Relaxed structures from a DFT study of these cases:
- MoO2Cl2 adsorbed on a full inhibitor layer of butylamine (bound by BuNH2 → C4H10N* + ½ H2; 5.6 per nm²) on bare TiN(100)
- the reaction [C4H10N]* + MoO2Cl2 → Cl* + [C4H10N]MoO2Cl* at a full inhibitor layer of butylamine (bound by BuNH2 → C4H10N* + ½ H2; 5.6 per nm²) on bare TiN(100)
- the reaction MoO2Cl2 → MoO2Cl* + Cl* at a full inhibitor layer of butylamine (bound by BuNH2 → C4H10N* + ½ H2; 5.6 per nm²) on bare TiN(100)
- the reaction MoO2Cl2 → MoO2Cl2* (between the inhibitors) at a full inhibitor layer of butylamine (bound by BuNH2 → C4H10N* + ½ H2; 5.6 per nm²) on bare TiN(100)
- MoO2Cl2 adsorbed on a full inhibitor layer of butylamine (bound by BuNH2 → C4H10N* + ½ H2; 5.6 per nm²), less one molecule per cell, on bare TiN(100)
- the reaction [C4H10N]* + MoO2Cl2 → Cl* + [C4H10N]MoO2Cl* at a full inhibitor layer of butylamine (bound by BuNH2 → C4H10N* + ½ H2; 5.6 per nm²), less one molecule per cell, on bare TiN(100)

They can include metastable forms and reference structures, such as a clean host or a free molecule. Learned potentials proposed many of the starting structures, and made any amorphous part.

A slab (C36H90N89Ti80), relaxed in r2SCAN+rVV10 with the first 80 atoms held:
295
Lattice="13.3585 0 0 0 13.3585 0 0 0 27.5" pbc="T T F"
N 0 0 6
N 6.679 0 6
Ti 4.676 0.668 6
Ti 11.355 0.668 6
N 2.672 1.336 6
N 9.351 1.336 6
Ti 0.668 2.004 6
Ti 7.347 2.004 6
N 5.343 2.672 6
N 12.023 2.672 6
Ti 3.34 3.34 6
Ti 10.019 3.34 6
N 1.336 4.008 6
N 8.015 4.008 6
Ti 6.011 4.676 6
Ti 12.691 4.676 6
N 4.008 5.343 6
N 10.687 5.343 6
Ti 2.004 6.011 6
Ti 8.683 6.011 6
N 0 6.679 6
N 6.679 6.679 6
Ti 4.676 7.347 6
Ti 11.355 7.347 6
N 2.672 8.015 6
N 9.351 8.015 6
Ti 0.668 8.683 6
Ti 7.347 8.683 6
N 5.343 9.351 6
N 12.023 9.351 6
Ti 3.34 10.019 6
Ti 10.019 10.019 6
N 1.336 10.687 6
N 8.015 10.687 6
Ti 6.011 11.355 6
Ti 12.691 11.355 6
N 4.008 12.023 6
N 10.687 12.023 6
Ti 2.004 12.691 6
Ti 8.683 12.691 6
Ti 0 0 8.112
Ti 6.679 0 8.112
N 4.676 0.668 8.112
N 11.355 0.668 8.112
Ti 2.672 1.336 8.112
Ti 9.351 1.336 8.112
N 0.668 2.004 8.112
N 7.347 2.004 8.112
Ti 5.343 2.672 8.112
Ti 12.023 2.672 8.112
N 3.34 3.34 8.112
N 10.019 3.34 8.112
Ti 1.336 4.008 8.112
Ti 8.015 4.008 8.112
N 6.011 4.676 8.112
N 12.691 4.676 8.112
Ti 4.008 5.343 8.112
Ti 10.687 5.343 8.112
N 2.004 6.011 8.112
N 8.683 6.011 8.112
Ti 0 6.679 8.112
Ti 6.679 6.679 8.112
N 4.676 7.347 8.112
N 11.355 7.347 8.112
Ti 2.672 8.015 8.112
Ti 9.351 8.015 8.112
N 0.668 8.683 8.112
N 7.347 8.683 8.112
Ti 5.343 9.351 8.112
Ti 12.023 9.351 8.112
N 3.34 10.019 8.112
N 10.019 10.019 8.112
Ti 1.336 10.687 8.112
Ti 8.015 10.687 8.112
N 6.011 11.355 8.112
N 12.691 11.355 8.112
Ti 4.008 12.023 8.112
Ti 10.687 12.023 8.112
N 2.004 12.691 8.112
N 8.683 12.691 8.112
N -0.001 -0.001 10.235
Ti 4.677 0.662 10.238
Ti 11.358 0.686 10.226
N 9.35 1.337 10.237
Ti 0.669 2.004 10.225
Ti 7.347 2.006 10.225
N 5.343 2.67 10.236
Ti 3.338 3.335 10.23
Ti 10.012 3.344 10.228
N 1.336 4.009 10.236
N 8.012 4.009 10.247
Ti 6.007 4.675 10.23
Ti 12.69 4.677 10.241
N 10.688 5.343 10.24
Ti 2.013 6.008 10.236
Ti 8.686 6.007 10.224
N 6.68 6.678 10.236
Ti 4.677 7.348 10.23
Ti 11.347 7.35 10.237
N 2.674 8.014 10.232
N 9.353 8.013 10.248
Ti 0.659 8.64 10.211
Ti 7.355 8.683 10.23
N 12.023 9.35 10.234
Ti 3.371 10.007 10.22
Ti 10.018 10.012 10.229
N 1.333 10.687 10.247
N 8.016 10.689 10.241
Ti 6.01 11.352 10.242
Ti 12.645 11.368 10.228
N 4.008 12.021 10.238
Ti 2.017 12.727 10.214
Ti 8.691 12.688 10.246
N 2.675 1.34 10.251
N 12.023 2.677 10.251
N 4.009 5.343 10.255
N 13.355 6.67 10.261
N 5.352 9.348 10.256
N 10.68 12.029 10.258
N 6.68 13.355 10.26
Ti 9.344 1.347 12.219
Ti 5.339 2.672 12.219
Ti 1.336 4.008 12.222
Ti 10.683 5.34 12.222
Ti 6.689 6.671 12.215
Ti 2.675 8.017 12.22
Ti 12.018 9.35 12.221
Ti 1.326 10.686 12.21
Ti 8.026 10.687 12.231
Ti 3.996 12.014 12.225
Ti 0.005 13.356 12.218
N 11.363 0.695 12.32
N 0.684 1.999 12.305
N 7.35 2.009 12.29
N 3.342 3.339 12.298
N 10.007 3.347 12.326
N 2.005 6.007 12.338
N 8.685 6.003 12.3
N 4.688 7.357 12.336
N 0.679 8.695 12.301
N 7.374 8.672 12.307
N 3.321 10.022 12.348
N 10.024 10.012 12.3
N 6.006 11.334 12.347
N 1.995 12.673 12.332
N 4.66 0.668 12.365
N 6.002 4.673 12.357
N 12.687 4.67 12.36
N 11.345 7.347 12.369
N 12.693 11.352 12.389
N 8.679 12.697 12.377
Ti 6.676 0.015 12.572
Ti 2.66 1.346 12.586
Ti 12.025 2.648 12.575
Ti 8.015 4.008 12.578
Ti 4.011 5.345 12.59
Ti 0.003 6.7 12.596
Ti 9.343 8.021 12.59
Ti 5.343 9.339 12.575
Ti 10.709 12.022 12.587
N 6.629 0.163 14.499
N 2.521 1.444 14.51
N 12.112 2.605 14.5
N 7.999 3.997 14.496
N 3.911 5.343 14.517
N 0.121 6.917 14.521
N 9.204 8.031 14.511
N 5.488 9.238 14.501
N 10.672 12.052 14.513
H 0.655 9.521 14.64
H 2.128 7.42 14.69
H 5.717 0.142 14.943
H 1.577 1.413 14.889
H 7.108 3.747 14.916
H 2.974 5.182 14.879
H 8.257 7.979 14.879
H 5.287 8.348 14.949
H 9.803 12.417 14.889
H 8.545 0.789 15.022
H 11.713 1.833 15.023
H 2.071 11.61 15
H 0.383 3.814 15.061
H 9.87 4.685 15.083
H 12.664 6.765 15.104
H 4.415 2.02 15.155
H 12.187 4.588 15.189
H 5.799 5.851 15.228
H 11.088 8.53 15.24
H 7.269 10.165 15.179
H 12.397 11.1 15.16
H 5.84 11.175 15.192
C 1.193 7.546 15.262
H 3.121 9.364 15.344
C 12.69 3.621 15.35
C 6.178 10.15 15.39
C 7.676 0.287 15.48
C 9.014 4.141 15.509
C 3.503 1.555 15.56
C 4.865 5.401 15.596
C 10.179 8.008 15.574
C 1.011 9.04 15.56
C 11.53 11.616 15.586
H 9.419 3.16 15.818
H 10.498 6.973 15.812
H 8.034 12.65 15.809
H 3.812 0.558 15.93
H 5.147 4.388 15.943
C 2.314 9.693 16.01
C 2.293 11.216 16
H 12.839 13.288 16.003
H 1.382 7.017 16.21
H 11.011 10.879 16.217
H 0.217 9.18 16.303
H 3.268 11.619 16.292
H 7.03 2.099 16.433
H 2.814 3.393 16.426
H 8.236 5.901 16.451
H 4.129 7.215 16.497
C 12.024 12.744 16.501
H 11.211 0.111 16.645
H 9.366 9.686 16.621
C 7.257 1.064 16.719
C 8.498 4.876 16.74
H 1.547 11.628 16.682
C 3.015 2.367 16.754
C 12.647 3.295 16.831
C 4.348 6.184 16.801
C 9.667 8.657 16.852
C 5.98 9.822 16.862
H 13.187 2.36 17.018
H 2.576 9.329 17.011
H 6.318 0.639 17.094
H 2.052 1.954 17.083
H 11.605 3.115 17.124
H 7.56 4.401 17.059
H 3.384 5.753 17.105
H 6.388 8.823 17.068
H 4.905 9.766 17.071
H 8.751 8.139 17.17
H 0.938 4.528 17.442
H 12.755 5.361 17.424
H 9.219 1.517 17.482
H 4.937 2.804 17.615
H 10.412 5.352 17.596
H 7.696 10.909 17.564
H 6.205 11.828 17.589
C 13.235 4.409 17.689
H 6.259 6.609 17.69
H 11.588 9.165 17.666
H 13.12 11.35 17.727
C 8.293 1.046 17.834
C 6.627 10.837 17.794
C 3.982 2.369 17.93
C 9.47 4.888 17.911
C 12.479 12.229 17.863
C 5.296 6.182 17.991
C 10.677 8.652 17.992
H 8.552 0.006 18.07
H 0.769 0.241 18.189
H 4.203 1.334 18.216
H 9.718 3.855 18.181
H 10.971 7.62 18.215
H 5.506 5.147 18.287
H 11.6 11.869 18.411
C 13.212 13.274 18.692
H 12.59 0.802 18.843
H 7.515 2.783 18.873
H 3.189 4.155 18.873
H 8.642 6.638 18.889
H 4.533 7.991 18.906
H 9.828 10.347 19.044
C 7.797 1.75 19.09
C 3.441 3.124 19.136
C 8.915 5.608 19.132
C 13.076 4.15 19.18
C 4.74 6.953 19.179
C 10.137 9.318 19.25
C 6.441 10.494 19.265
H 6.914 1.248 19.493
H 2.532 2.652 19.515
H 0.178 3.2 19.461
H 12.019 4.098 19.454
H 8.014 5.112 19.502
H 3.804 6.51 19.529
H 6.848 9.505 19.489
H 5.381 10.481 19.533
H 9.262 8.787 19.631
H 0.134 12.889 19.674
H 0.181 4.936 19.78
H 8.558 1.771 19.873
H 9.64 5.64 19.948
H 6.942 11.215 19.914
H 4.167 3.158 19.951
H 5.439 6.963 20.018
H 10.883 9.345 20.046

A slab (C36Cl2H90MoN89O2Ti80), relaxed in r2SCAN+rVV10 with the first 80 atoms held:
300
Lattice="13.3585 0 0 0 13.3585 0 0 0 30" pbc="T T F"
N 0 0 6
N 6.679 0 6
Ti 4.676 0.668 6
Ti 11.355 0.668 6
N 2.672 1.336 6
N 9.351 1.336 6
Ti 0.668 2.004 6
Ti 7.347 2.004 6
N 5.343 2.672 6
N 12.023 2.672 6
Ti 3.34 3.34 6
Ti 10.019 3.34 6
N 1.336 4.008 6
N 8.015 4.008 6
Ti 6.011 4.676 6
Ti 12.691 4.676 6
N 4.008 5.343 6
N 10.687 5.343 6
Ti 2.004 6.011 6
Ti 8.683 6.011 6
N 0 6.679 6
N 6.679 6.679 6
Ti 4.676 7.347 6
Ti 11.355 7.347 6
N 2.672 8.015 6
N 9.351 8.015 6
Ti 0.668 8.683 6
Ti 7.347 8.683 6
N 5.343 9.351 6
N 12.023 9.351 6
Ti 3.34 10.019 6
Ti 10.019 10.019 6
N 1.336 10.687 6
N 8.015 10.687 6
Ti 6.011 11.355 6
Ti 12.691 11.355 6
N 4.008 12.023 6
N 10.687 12.023 6
Ti 2.004 12.691 6
Ti 8.683 12.691 6
Ti 0 0 8.112
Ti 6.679 0 8.112
N 4.676 0.668 8.112
N 11.355 0.668 8.112
Ti 2.672 1.336 8.112
Ti 9.351 1.336 8.112
N 0.668 2.004 8.112
N 7.347 2.004 8.112
Ti 5.343 2.672 8.112
Ti 12.023 2.672 8.112
N 3.34 3.34 8.112
N 10.019 3.34 8.112
Ti 1.336 4.008 8.112
Ti 8.015 4.008 8.112
N 6.011 4.676 8.112
N 12.691 4.676 8.112
Ti 4.008 5.343 8.112
Ti 10.687 5.343 8.112
N 2.004 6.011 8.112
N 8.683 6.011 8.112
Ti 0 6.679 8.112
Ti 6.679 6.679 8.112
N 4.676 7.347 8.112
N 11.355 7.347 8.112
Ti 2.672 8.015 8.112
Ti 9.351 8.015 8.112
N 0.668 8.683 8.112
N 7.347 8.683 8.112
Ti 5.343 9.351 8.112
Ti 12.023 9.351 8.112
N 3.34 10.019 8.112
N 10.019 10.019 8.112
Ti 1.336 10.687 8.112
Ti 8.015 10.687 8.112
N 6.011 11.355 8.112
N 12.691 11.355 8.112
Ti 4.008 12.023 8.112
Ti 10.687 12.023 8.112
N 2.004 12.691 8.112
N 8.683 12.691 8.112
N 13.353 0.004 10.243
Ti 4.674 0.633 10.24
Ti 11.375 0.67 10.235
N 9.355 1.339 10.238
Ti 0.656 1.987 10.219
Ti 7.337 2.007 10.221
N 5.339 2.664 10.238
N 12.02 2.68 10.247
Ti 3.345 3.34 10.231
Ti 10.013 3.35 10.229
N 1.335 4.001 10.236
N 8.011 4.01 10.244
Ti 6.008 4.678 10.228
Ti 12.692 4.684 10.231
N 4.01 5.342 10.239
N 10.687 5.345 10.235
Ti 2.009 6.009 10.216
Ti 8.686 6.014 10.226
N 0.001 6.677 10.248
N 6.68 6.678 10.231
Ti 4.674 7.346 10.218
Ti 11.349 7.343 10.228
N 2.672 8.02 10.237
N 9.351 8.015 10.242
Ti 0.666 8.677 10.232
Ti 7.35 8.683 10.227
N 5.347 9.35 10.244
N 12.025 9.355 10.241
Ti 3.353 10.036 10.242
Ti 10.022 10.013 10.233
N 1.332 10.678 10.241
N 8.017 10.687 10.24
Ti 6.006 11.356 10.242
Ti 12.684 11.379 10.226
N 10.685 12.025 10.247
Ti 8.69 12.689 10.235
N 6.683 13.357 10.249
N 2.674 1.331 10.251
N 4.005 12.018 10.268
Ti 1.991 12.683 10.374
Ti 9.352 1.349 12.211
Ti 5.335 2.68 12.222
Ti 1.35 4.009 12.209
Ti 10.678 5.358 12.223
Ti 6.679 6.666 12.213
Ti 2.675 8.009 12.216
Ti 12.008 9.333 12.219
Ti 8.02 10.684 12.224
N 4.687 0.673 12.338
N 11.322 0.707 12.304
N 0.677 2.039 12.293
N 7.354 2.014 12.297
N 3.345 3.348 12.305
N 9.999 3.353 12.323
N 2.021 6.002 12.301
N 8.68 6.014 12.306
N 4.682 7.343 12.293
N 11.351 7.351 12.318
N 0.664 8.664 12.339
N 7.359 8.674 12.315
N 3.349 9.983 12.334
N 10.016 9.991 12.321
N 6.04 11.344 12.32
N 12.641 11.339 12.326
N 8.696 12.693 12.327
Ti 13.349 0.028 12.435
N 5.993 4.675 12.357
N 12.695 4.689 12.363
Ti 4.064 11.987 12.391
N 1.999 12.664 12.353
Ti 2.671 1.323 12.474
Ti 6.705 0.043 12.606
Ti 12.007 2.699 12.6
Ti 8.016 4.011 12.588
Ti 3.99 5.358 12.603
Ti 0.009 6.661 12.61
Ti 9.354 8.009 12.617
Ti 5.373 9.29 12.595
Ti 1.319 10.667 12.623
Ti 10.696 12.02 12.646
O 13.356 0.074 14.367
O 1.323 10.831 14.421
Mo 1.705 12.771 14.415
N 6.792 0.175 14.501
N 2.609 1.404 14.545
N 12.034 2.649 14.498
N 7.992 4.053 14.497
N 3.835 5.486 14.505
N 0.133 6.733 14.52
N 9.357 7.857 14.521
N 5.514 9.25 14.491
N 10.525 12.049 14.527
H 9.569 12.317 14.749
H 1.776 1.951 14.757
H 11.498 1.861 14.861
H 4.374 2.502 14.946
H 7.103 3.801 14.921
H 2.89 5.543 14.882
H 8.587 7.291 14.876
Cl 4.053 11.972 14.865
H 5.934 13.189 14.931
H 0.371 3.744 15.017
H 1.726 8.012 15.032
H 0.171 8.785 15.002
H 4.629 9.148 14.983
H 6.544 11 15.032
H 8.551 1.153 15.054
H 9.779 4.94 15.098
H 13.085 6.015 15.11
H 7.483 9.509 15.125
H 5.742 6.026 15.153
H 11.041 8.857 15.23
C 0.665 7.849 15.293
C 6.49 9.938 15.321
C 7.758 0.533 15.505
C 3.662 1.838 15.472
C 12.999 3.064 15.488
C 8.993 4.29 15.512
H 12.266 11.46 15.519
C 4.83 5.559 15.553
C 10.309 8.116 15.58
H 4.226 0.963 15.793
H 9.509 3.357 15.791
H 10.889 7.206 15.813
C 11.256 11.807 15.757
H 0.196 2.186 15.853
H 5.13 4.547 15.879
H 8.255 12.99 15.905
H 12.144 0.32 16.295
H 10.755 11.003 16.317
H 6.783 2.243 16.382
H 2.759 3.56 16.4
H 11.877 4.678 16.377
H 2.561 9.671 16.438
H 7.955 5.896 16.479
H 4.163 7.376 16.472
H 10.4 0.248 16.581
H 9.169 9.588 16.638
C 7.154 1.262 16.7
C 3.093 2.554 16.688
C 12.387 3.762 16.699
C 11.336 13.041 16.662
C 8.393 4.93 16.757
C 4.354 6.34 16.77
C 0.53 7.692 16.798
C 6.162 9.867 16.811
C 9.639 8.623 16.854
H 5.073 9.915 16.928
Cl 1.49 12.801 16.853
H 6.271 0.703 17.032
H 2.212 1.995 17.014
H 12.863 7.372 17.014
H 11.609 3.108 17.111
H 7.551 4.31 17.092
H 3.388 5.927 17.094
H 8.819 7.942 17.114
H 1.19 6.89 17.155
H 6.481 8.903 17.223
H 0.203 9.791 17.154
H 6.378 11.95 17.207
H 0.854 4.69 17.348
H 4.983 3.147 17.545
C 2.287 9.421 17.466
H 7.855 11.042 17.462
H 8.976 2.017 17.563
H 10.198 5.751 17.579
H 6.295 6.707 17.598
C 0.831 8.987 17.553
C 6.769 11.01 17.611
C 0.058 4.07 17.776
H 2.945 8.631 17.832
H 11.427 9.397 17.763
C 8.12 1.404 17.868
C 4.065 2.637 17.856
C 9.37 5.114 17.908
C 5.338 6.297 17.931
C 10.58 8.763 18.043
H 8.531 0.416 18.111
H 4.36 1.619 18.132
H 0.538 3.135 18.08
H 2.461 10.321 18.057
C 11.586 12.691 18.122
H 9.819 4.148 18.16
H 5.535 5.252 18.195
H 12.44 12.009 18.184
H 11.004 7.783 18.291
H 10.718 12.153 18.522
H 12.772 1.066 18.603
H 0.548 8.857 18.603
H 12.374 5.718 18.734
H 3.134 4.347 18.819
H 11.041 1.283 18.906
H 7.034 2.978 18.899
H 8.27 6.68 18.935
C 11.868 0.568 18.964
C 12.831 4.761 18.999
H 4.776 8.121 18.966
C 7.47 1.999 19.109
C 3.472 3.338 19.07
H 9.472 10.329 19.054
C 6.45 10.923 19.096
C 8.728 5.712 19.151
C 4.869 7.052 19.166
C 9.894 9.345 19.27
H 5.369 10.95 19.259
H 6.664 1.356 19.472
H 2.609 2.787 19.451
H 12.06 4.142 19.465
H 7.943 5.061 19.542
H 3.894 6.691 19.505
H 6.828 9.993 19.526
H 9.075 8.706 19.608
H 0.242 4.957 19.748
H 6.893 11.751 19.653
H 8.192 2.122 19.919
H 4.2 3.422 19.88
H 9.464 5.863 19.944
H 12.02 0.319 20.016
H 5.574 6.93 19.992
H 10.593 9.46 20.101

A slab (C32ClH80N88Ti80), relaxed in r2SCAN+rVV10 with the first 80 atoms held:
281
Lattice="13.3585 0 0 0 13.3585 0 0 0 30" pbc="T T F"
N 0 0 6
N 6.679 0 6
Ti 4.676 0.668 6
Ti 11.355 0.668 6
N 2.672 1.336 6
N 9.351 1.336 6
Ti 0.668 2.004 6
Ti 7.347 2.004 6
N 5.343 2.672 6
N 12.023 2.672 6
Ti 3.34 3.34 6
Ti 10.019 3.34 6
N 1.336 4.008 6
N 8.015 4.008 6
Ti 6.011 4.676 6
Ti 12.691 4.676 6
N 4.008 5.343 6
N 10.687 5.343 6
Ti 2.004 6.011 6
Ti 8.683 6.011 6
N 0 6.679 6
N 6.679 6.679 6
Ti 4.676 7.347 6
Ti 11.355 7.347 6
N 2.672 8.015 6
N 9.351 8.015 6
Ti 0.668 8.683 6
Ti 7.347 8.683 6
N 5.343 9.351 6
N 12.023 9.351 6
Ti 3.34 10.019 6
Ti 10.019 10.019 6
N 1.336 10.687 6
N 8.015 10.687 6
Ti 6.011 11.355 6
Ti 12.691 11.355 6
N 4.008 12.023 6
N 10.687 12.023 6
Ti 2.004 12.691 6
Ti 8.683 12.691 6
Ti 0 0 8.112
Ti 6.679 0 8.112
N 4.676 0.668 8.112
N 11.355 0.668 8.112
Ti 2.672 1.336 8.112
Ti 9.351 1.336 8.112
N 0.668 2.004 8.112
N 7.347 2.004 8.112
Ti 5.343 2.672 8.112
Ti 12.023 2.672 8.112
N 3.34 3.34 8.112
N 10.019 3.34 8.112
Ti 1.336 4.008 8.112
Ti 8.015 4.008 8.112
N 6.011 4.676 8.112
N 12.691 4.676 8.112
Ti 4.008 5.343 8.112
Ti 10.687 5.343 8.112
N 2.004 6.011 8.112
N 8.683 6.011 8.112
Ti 0 6.679 8.112
Ti 6.679 6.679 8.112
N 4.676 7.347 8.112
N 11.355 7.347 8.112
Ti 2.672 8.015 8.112
Ti 9.351 8.015 8.112
N 0.668 8.683 8.112
N 7.347 8.683 8.112
Ti 5.343 9.351 8.112
Ti 12.023 9.351 8.112
N 3.34 10.019 8.112
N 10.019 10.019 8.112
Ti 1.336 10.687 8.112
Ti 8.015 10.687 8.112
N 6.011 11.355 8.112
N 12.691 11.355 8.112
Ti 4.008 12.023 8.112
Ti 10.687 12.023 8.112
N 2.004 12.691 8.112
N 8.683 12.691 8.112
N 0 -0.001 10.232
Ti 4.709 0.625 10.225
Ti 11.348 0.675 10.226
N 2.674 1.339 10.247
N 9.347 1.339 10.24
Ti 0.625 2.017 10.214
Ti 7.348 2.016 10.227
N 5.341 2.664 10.238
Ti 10.023 3.342 10.229
Ti 3.352 3.367 10.219
N 1.337 4.004 10.232
Ti 6.009 4.675 10.232
Ti 12.698 4.695 10.232
N 4.01 5.343 10.249
N 10.687 5.346 10.238
Ti 2.013 6.002 10.225
Ti 8.681 6.008 10.227
N 6.68 6.68 10.236
Ti 4.671 7.335 10.225
Ti 11.342 7.353 10.234
N 2.673 8.019 10.237
N 9.346 8.015 10.249
Ti 0.658 8.645 10.227
Ti 7.344 8.689 10.234
N 12.023 9.351 10.239
Ti 3.39 10.025 10.228
Ti 10.018 10.01 10.232
N 1.333 10.676 10.25
N 8.011 10.689 10.248
Ti 12.643 11.371 10.226
Ti 2.021 12.677 10.218
Ti 8.685 12.688 10.246
N 12.017 2.681 10.252
N 8.014 4.009 10.251
N -0.001 6.676 10.254
N 5.352 9.349 10.252
Ti 5.994 11.362 10.256
N 4.007 12.018 10.266
N 10.675 12.027 10.255
N 6.69 13.357 10.254
Ti 13.348 0.008 12.221
Ti 2.668 1.31 12.221
Ti 9.354 1.346 12.221
Ti 5.333 2.674 12.221
Ti 1.344 3.993 12.223
Ti 10.683 5.348 12.223
Ti 6.674 6.668 12.22
Ti 2.675 8.015 12.218
Ti 12.018 9.344 12.223
Ti 1.334 10.7 12.227
Ti 8.021 10.694 12.239
N 4.668 0.676 12.328
N 11.356 0.693 12.312
N 0.687 1.998 12.317
N 7.353 2.018 12.304
N 3.332 3.312 12.327
N 10.025 3.343 12.332
N 12.697 4.69 12.341
N 2.021 6.005 12.317
N 8.679 6.002 12.306
N 4.678 7.344 12.299
N 11.344 7.353 12.333
N 7.35 8.676 12.338
N 3.331 9.994 12.349
N 10.02 10.01 12.313
N 6.02 11.357 12.331
N 1.973 12.695 12.311
N 5.991 4.675 12.368
N 0.67 8.684 12.352
N 12.689 11.354 12.37
Ti 3.994 12.014 12.407
N 8.691 12.697 12.374
Ti 6.669 0.032 12.598
Ti 12.03 2.68 12.568
Ti 8.021 4.013 12.585
Ti 3.995 5.348 12.61
Ti 0.018 6.678 12.582
Ti 9.346 8.012 12.591
Ti 5.357 9.323 12.596
Ti 10.7 12.021 12.595
N 6.648 0.183 14.501
N 12.266 2.691 14.486
N 8.111 4.008 14.502
N 3.836 5.392 14.516
N 0.107 6.762 14.515
N 9.292 7.953 14.503
N 5.444 9.364 14.504
N 10.76 12.051 14.518
H 0.58 3.916 14.627
Cl 3.667 12.131 14.823
H 9.934 4.93 14.911
H 2.886 5.522 14.86
H 8.397 7.686 14.907
H 4.516 9.44 14.917
H 13.228 13.215 14.939
H 5.765 13.254 14.927
H 8.466 1.053 15.025
H 7.337 3.565 14.99
H 1.779 7.912 15.009
H 12.386 10.853 15.018
H 9.978 12.493 14.99
H 11.708 2.064 15.059
H 0.879 2.239 15.104
H 12.804 6.212 15.056
H 11.182 8.576 15.097
H 7.413 9.769 15.057
C 0.132 3.053 15.156
H 5.789 5.336 15.226
H 0.261 8.775 15.158
H 6.315 11.149 15.178
C 0.73 7.786 15.329
C 6.394 10.065 15.347
C 9.199 4.28 15.412
C 7.662 0.451 15.484
C 10.29 8.104 15.532
C 11.796 11.672 15.452
C 4.768 5.204 15.606
H 9.754 3.36 15.663
C 12.761 12.79 15.844
H 8.136 12.869 15.826
H 10.629 7.123 15.909
H 4.715 4.169 15.995
H 12.195 0.252 16.303
H 9.565 9.944 16.337
H 1.085 11.536 16.283
H 6.751 2.162 16.432
H 4.617 7.192 16.377
H 2.582 9.611 16.414
H 11.354 11.275 16.375
H 1.899 0.539 16.456
H 8.358 5.952 16.458
C 13.332 3.469 16.613
C 7.143 1.178 16.72
H 12.676 4.346 16.671
H 1.818 4.552 16.668
C 8.731 4.948 16.698
C 9.797 8.938 16.707
C 4.513 6.169 16.757
C 0.692 7.491 16.822
C 6.171 9.794 16.832
C 0.486 12.297 16.793
H 1.345 6.641 17.041
H 5.091 9.829 17.02
H 6.286 0.621 17.119
H 7.868 4.389 17.081
H 3.469 6.056 17.078
H 13.032 7.174 17.081
H 8.849 8.518 17.07
H 6.496 8.776 17.085
H 12.824 2.666 17.163
H 1.961 2.89 17.19
C 1.404 0.043 17.293
C 1.318 3.774 17.257
H 9.054 1.895 17.395
H 10.672 5.558 17.41
C 2.472 9.232 17.434
H 11.76 9.343 17.445
H 0.351 9.488 17.528
H 7.919 10.846 17.534
H 6.453 11.805 17.495
H 3.229 8.465 17.593
H 0.007 11.801 17.647
H 6.454 6.197 17.679
C 1.075 8.686 17.692
C 6.845 10.812 17.741
C 8.205 1.331 17.8
C 9.788 5.032 17.791
C 10.8 9.01 17.846
H 0.846 0.792 17.861
H 2.19 13.003 17.938
H 10.126 4.022 18.047
C 5.425 5.954 17.958
H 8.594 0.338 18.059
H 2.695 10.067 18.103
H 5.425 4.889 18.225
H 10.972 8.003 18.244
H 10.233 10.961 18.605
C 1.202 4.217 18.708
H 0.981 8.4 18.745
H 7.28 3.007 18.82
H 0.574 5.107 18.798
H 8.943 6.754 18.807
H 5.048 7.852 18.94
C 9.268 5.736 19.038
C 10.37 9.939 18.972
C 7.679 2.016 19.053
H 2.179 4.451 19.137
C 5.02 6.784 19.168
C 6.612 10.524 19.217
H 0.75 3.431 19.319
H 9.419 9.62 19.406
H 6.87 1.436 19.503
H 8.407 5.205 19.453
H 4.002 6.543 19.487
H 6.989 9.534 19.49
H 5.545 10.541 19.453
H 8.46 2.141 19.805
H 10.03 5.798 19.817
H 11.111 9.969 19.772
H 7.109 11.257 19.857
H 5.686 6.609 20.016

A molecule (C4ClH10MoNO2), relaxed in r2SCAN+rVV10:
19
C4ClH10MoNO2
C 2.013 -0.75 1.879
C 1.468 -1.043 0.488
C 0.33 -0.106 0.103
C -0.21 -0.405 -1.285
N -1.279 0.51 -1.676
H 2.395 0.27 1.943
H 1.232 -0.859 2.635
H 2.826 -1.428 2.139
H 2.272 -0.958 -0.25
H 1.114 -2.078 0.44
H 0.679 0.933 0.133
H -0.478 -0.195 0.836
H 0.596 -0.317 -2.021
H -0.574 -1.439 -1.328
H -1.459 0.506 -2.674
Mo -2.526 1.499 -0.601
O -2.919 0.612 0.786
O -3.889 1.762 -1.56
Cl -1.59 3.487 0.011
